Relaxed structures from a DFT study of thiophene adsorbed on bare Ge(100), with buckled dimers (p(2×2))

They can include metastable forms and reference structures, such as a clean host or a free molecule. Learned potentials proposed many of the starting structures, and made any amorphous part.

A slab (C4Ge56H20S), relaxed in r2SCAN+rVV10 with the first 32 atoms held:
81
Lattice="11.3135 0 0 0 11.3135 0 0 0 31" pbc="T T F"
H 3.683 0.842 5.007
H 9.322 0.855 5
H 4.815 1.974 5.007
H 10.459 1.992 5
H 0.855 3.665 5
H 6.498 3.683 5.007
H 1.992 4.802 5
H 7.63 4.815 5.007
H 3.665 6.511 5
H 9.34 6.498 5.007
H 4.802 7.649 5
H 10.472 7.63 5.007
H 0.842 9.34 5.007
H 6.511 9.322 5
H 1.974 10.472 5.007
H 7.649 10.459 5
Ge 2.828 0 5.938
Ge 8.485 0 5.938
Ge 0 2.828 5.938
Ge 5.657 2.828 5.938
Ge 2.828 5.657 5.938
Ge 8.485 5.657 5.938
Ge 0 8.485 5.938
Ge 5.657 8.485 5.938
Ge 1.414 1.414 7.353
Ge 7.071 1.414 7.353
Ge 4.243 4.243 7.353
Ge 9.899 4.243 7.353
Ge 1.414 7.071 7.353
Ge 7.071 7.071 7.353
Ge 4.243 9.899 7.353
Ge 9.899 9.899 7.353
Ge 11.297 0.032 8.754
Ge 8.527 2.788 8.764
Ge 2.783 2.86 8.761
Ge 0.007 5.649 8.765
Ge 5.66 5.655 8.768
Ge 2.871 8.443 8.755
Ge 8.446 8.522 8.751
Ge 5.662 11.299 8.762
Ge 4.212 1.421 10.098
Ge 7.109 4.222 10.11
Ge 9.846 7.072 10.089
Ge 1.416 9.886 10.051
Ge 4.265 7.047 10.248
Ge 7.066 9.92 10.242
Ge 9.928 1.416 10.273
Ge 1.394 4.249 10.255
Ge 11.306 8.496 11.403
Ge 5.646 2.82 11.48
Ge 8.528 5.608 11.529
Ge 2.816 11.262 11.481
Ge 8.495 0 11.702
Ge 2.838 5.641 11.691
Ge 5.715 8.442 11.684
Ge 11.302 2.865 11.755
Ge 1.308 7.124 12.903
Ge 1.583 1.467 13.048
Ge 9.851 9.723 13.021
Ge 4.249 9.906 13.021
Ge 7.161 1.59 13.059
Ge 4.234 4.114 13.068
Ge 7.264 7.108 13.078
Ge 9.824 4.295 13.159
Ge 5.031 0.747 13.848
Ge 6.388 4.976 13.835
Ge 0.573 10.733 13.869
Ge 2.308 8.944 14.194
Ge 10.764 6.307 14.284
Ge 3.296 2.385 14.653
Ge 8.069 3.293 14.669
Ge 8.945 8.079 14.686
H 1.971 4.771 15.919
H 3.793 6.527 15.875
C 1.775 5.833 16.023
C 2.741 6.76 16.006
C 0.382 6.323 16.11
C 2.291 8.175 16.076
S 0.537 8.091 16.565
H 11.078 5.812 16.85
H 2.848 8.807 16.768

A slab (C4Ge56H20S), relaxed in r2SCAN+rVV10 with the first 32 atoms held:
81
Lattice="11.3135 0 0 0 11.3135 0 0 0 31" pbc="T T F"
H 3.683 0.842 5.007
H 9.322 0.855 5
H 4.815 1.974 5.007
H 10.459 1.992 5
H 0.855 3.665 5
H 6.498 3.683 5.007
H 1.992 4.802 5
H 7.63 4.815 5.007
H 3.665 6.511 5
H 9.34 6.498 5.007
H 4.802 7.649 5
H 10.472 7.63 5.007
H 0.842 9.34 5.007
H 6.511 9.322 5
H 1.974 10.472 5.007
H 7.649 10.459 5
Ge 2.828 0 5.938
Ge 8.485 0 5.938
Ge 0 2.828 5.938
Ge 5.657 2.828 5.938
Ge 2.828 5.657 5.938
Ge 8.485 5.657 5.938
Ge 0 8.485 5.938
Ge 5.657 8.485 5.938
Ge 1.414 1.414 7.353
Ge 7.071 1.414 7.353
Ge 4.243 4.243 7.353
Ge 9.899 4.243 7.353
Ge 1.414 7.071 7.353
Ge 7.071 7.071 7.353
Ge 4.243 9.899 7.353
Ge 9.899 9.899 7.353
Ge 11.306 0.006 8.766
Ge 8.511 2.802 8.762
Ge 2.79 2.869 8.754
Ge 0.015 5.648 8.754
Ge 5.644 5.668 8.769
Ge 2.876 8.436 8.766
Ge 8.444 8.524 8.753
Ge 5.665 11.301 8.755
Ge 4.234 1.441 10.073
Ge 7.081 4.23 10.109
Ge 9.881 7.086 10.067
Ge 1.44 9.87 10.094
Ge 9.905 1.406 10.244
Ge 1.411 4.273 10.249
Ge 7.041 9.904 10.247
Ge 4.261 7.049 10.284
Ge 2.835 0.014 11.462
Ge 5.606 2.858 11.481
Ge 8.468 5.706 11.461
Ge 11.295 8.482 11.475
Ge 0.014 2.825 11.679
Ge 2.83 5.639 11.746
Ge 5.675 8.48 11.74
Ge 8.486 11.297 11.681
Ge 1.55 1.448 13.044
Ge 7.008 1.456 13.002
Ge 9.847 4.3 12.996
Ge 4.227 4.097 13.102
Ge 7.23 7.081 13.076
Ge 1.436 7.219 13.068
Ge 9.843 9.755 13.059
Ge 4.082 9.861 13.06
Ge 0.672 10.625 13.81
Ge 4.878 0.692 13.886
Ge 10.603 6.426 13.904
Ge 7.906 3.405 14.178
Ge 6.152 5.181 14.198
Ge 3.205 2.41 14.681
Ge 8.878 8.094 14.705
Ge 2.361 8.944 14.652
C 8.039 3.398 16.226
C 6.28 5.23 16.256
H 8.921 2.892 16.609
S 8.069 5.175 16.583
C 6.71 2.94 16.706
C 5.782 3.91 16.72
H 5.827 6.117 16.688
H 6.51 1.895 16.909
H 4.732 3.751 16.931

A slab (C4Ge56H20S), relaxed in r2SCAN+rVV10 with the first 32 atoms held:
81
Lattice="11.3135 0 0 0 11.3135 0 0 0 31" pbc="T T F"
H 3.683 0.842 5.007
H 9.322 0.855 5
H 4.815 1.974 5.007
H 10.459 1.992 5
H 0.855 3.665 5
H 6.498 3.683 5.007
H 1.992 4.802 5
H 7.63 4.815 5.007
H 3.665 6.511 5
H 9.34 6.498 5.007
H 4.802 7.649 5
H 10.472 7.63 5.007
H 0.842 9.34 5.007
H 6.511 9.322 5
H 1.974 10.472 5.007
H 7.649 10.459 5
Ge 2.828 0 5.938
Ge 8.485 0 5.938
Ge 0 2.828 5.938
Ge 5.657 2.828 5.938
Ge 2.828 5.657 5.938
Ge 8.485 5.657 5.938
Ge 0 8.485 5.938
Ge 5.657 8.485 5.938
Ge 1.414 1.414 7.353
Ge 7.071 1.414 7.353
Ge 4.243 4.243 7.353
Ge 9.899 4.243 7.353
Ge 1.414 7.071 7.353
Ge 7.071 7.071 7.353
Ge 4.243 9.899 7.353
Ge 9.899 9.899 7.353
Ge 11.305 0.006 8.762
Ge 8.53 2.78 8.759
Ge 2.784 2.873 8.761
Ge 0.004 5.651 8.761
Ge 5.646 5.666 8.759
Ge 2.868 8.441 8.759
Ge 8.443 8.531 8.762
Ge 5.671 11.307 8.757
Ge 4.225 1.433 10.076
Ge 7.089 4.216 10.074
Ge 9.882 7.1 10.088
Ge 1.43 9.871 10.084
Ge 9.919 1.39 10.266
Ge 1.383 4.261 10.26
Ge 4.261 7.051 10.258
Ge 7.057 9.931 10.262
Ge 2.827 0.004 11.447
Ge 5.648 2.835 11.47
Ge 8.48 5.654 11.453
Ge 11.291 8.505 11.487
Ge 8.489 0.005 11.739
Ge 11.31 2.821 11.726
Ge 2.806 5.669 11.709
Ge 5.649 8.505 11.703
Ge 1.572 1.406 13.015
Ge 4.175 4.098 13.048
Ge 9.748 4.226 13.049
Ge 7.208 7.111 13.024
Ge 4.083 9.876 13.044
Ge 7.1 1.582 13.069
Ge 1.454 7.247 13.061
Ge 9.88 9.759 13.082
Ge 4.954 0.704 13.823
Ge 6.299 5 13.814
Ge 10.628 6.364 13.816
Ge 0.648 10.669 14.041
Ge 3.246 2.373 14.628
Ge 7.999 3.347 14.631
Ge 8.919 8.02 14.63
Ge 2.423 8.916 14.682
S 10.503 1.512 16.054
C 0.293 0.187 16.261
H 1.353 0.401 16.339
C 9.195 0.573 16.595
H 8.202 0.996 16.577
C 10.943 10.397 16.802
H 0.14 9.472 17.039
C 9.569 10.614 16.964
H 8.872 9.865 17.308
